Relaxed structures from a DFT study of gaseous SiF4(NHMe2); name: (dimethylamine)tetrafluorosilicon

They can include metastable forms and fragments. An ion may have rearranged or come apart. Learned potentials proposed many of the starting structures.

The neutral form of SiF4(NHMe2) (2 C, 4 F, 7 H, 1 N and 1 Si atoms, singlet), relaxed in ωB97X-D3(BJ):
15
pbc="F F F"
Si 0.74 1.546 -0.045
F -0.473 2.13 0.833
F 1.807 0.544 0.619
F 1.672 2.858 0.047
F 0.55 1.573 -1.641
C -0.797 -0.691 1.174
N -0.45 -0.141 -0.154
C 0.108 -1.191 -1.032
H -1.48 -1.55 1.076
H 0.127 -1.02 1.668
H -1.268 0.09 1.781
H -1.304 0.207 -0.583
H 1.059 -1.535 -0.605
H 0.294 -0.775 -2.029
H -0.584 -2.045 -1.109

The cation of SiF4(NHMe2) (2 C, 4 F, 7 H, 1 N and 1 Si atoms, charge +1, doublet), relaxed in ωB97X-D3(BJ):
15
pbc="F F F"
Si 1.219 0.379 3.099
F 2.299 -0.711 3.37
F -0.028 0.195 4.017
F 0.717 0.189 1.59
F 1.807 1.818 3.212
C 0.458 0.105 -2.19
N -0.395 -0.146 -1.067
C -1.779 -0.511 -1.139
H 0.749 1.174 -2.176
H -0.051 -0.139 -3.13
H 1.39 -0.477 -2.072
H 0.015 -0.045 -0.133
H -2.369 0.207 -0.54
H -1.908 -1.501 -0.661
H -2.123 -0.536 -2.18

The anion of SiF4(NHMe2) (2 C, 4 F, 7 H, 1 N and 1 Si atoms, charge -1, doublet), relaxed in ωB97X-D3(BJ):
15
pbc="F F F"
Si 1.924 0.064 1.901
F 0.389 -0.505 2.061
F 2.158 0.993 3.229
F 1.439 1.362 0.917
F 2.643 -1.313 2.551
C -0.294 0.698 -1.826
N -1.113 0.473 -0.647
C -1.499 -0.922 -0.506
H 0.058 1.74 -1.839
H -0.893 0.523 -2.739
H 0.601 0.042 -1.873
H -0.567 0.74 0.167
H -2.025 -1.067 0.449
H -0.636 -1.622 -0.521
H -2.184 -1.206 -1.326

The neutral form of SiF3(NHMe2) (2 C, 3 F, 7 H, 1 N and 1 Si atoms, doublet), relaxed in ωB97X-D3(BJ):
14
pbc="F F F"
Si 1.1 1.329 0.554
F 0.034 1.754 1.697
F 2.087 0.246 1.243
F 2.061 2.639 0.555
C 0.429 -1.305 -0.716
N -0.205 -0.318 0.169
C -1.501 0.154 -0.341
H 0.678 -0.814 -1.668
H 1.357 -1.664 -0.252
H -0.242 -2.156 -0.914
H -0.33 -0.72 1.095
H -1.331 0.696 -1.282
H -1.947 0.845 0.386
H -2.189 -0.686 -0.528

The cation of SiF3(NHMe2) (2 C, 3 F, 7 H, 1 N and 1 Si atoms, charge +1, singlet), relaxed in ωB97X-D3(BJ):
14
pbc="F F F"
Si 0.907 0.863 1.058
F 0.03 1.546 2.145
F 2.063 0.01 1.653
F 1.376 1.841 -0.057
C 0.565 -1.094 -0.839
N -0.187 -0.32 0.214
C -1.402 0.371 -0.353
H 0.926 -0.389 -1.598
H 1.412 -1.613 -0.371
H -0.118 -1.821 -1.297
H -0.516 -0.993 0.914
H -1.069 1.104 -1.1
H -1.943 0.875 0.458
H -2.045 -0.381 -0.828

The anion of SiF3(NHMe2) (2 C, 3 F, 7 H, 1 N and 1 Si atoms, charge -1, singlet), relaxed in ωB97X-D3(BJ):
14
pbc="F F F"
Si -2.457 -0.915 1.385
F -2.349 -1.093 -0.283
F -2.089 0.725 1.394
F -0.906 -1.451 1.728
C 1.036 1.139 0.386
N 0.302 0.685 -0.786
C 0.764 -0.617 -1.244
H 1.029 0.404 1.216
H 0.592 2.073 0.762
H 2.087 1.345 0.11
H -0.675 0.594 -0.525
H 0.119 -0.97 -2.063
H 1.796 -0.53 -1.632
H 0.751 -1.388 -0.448
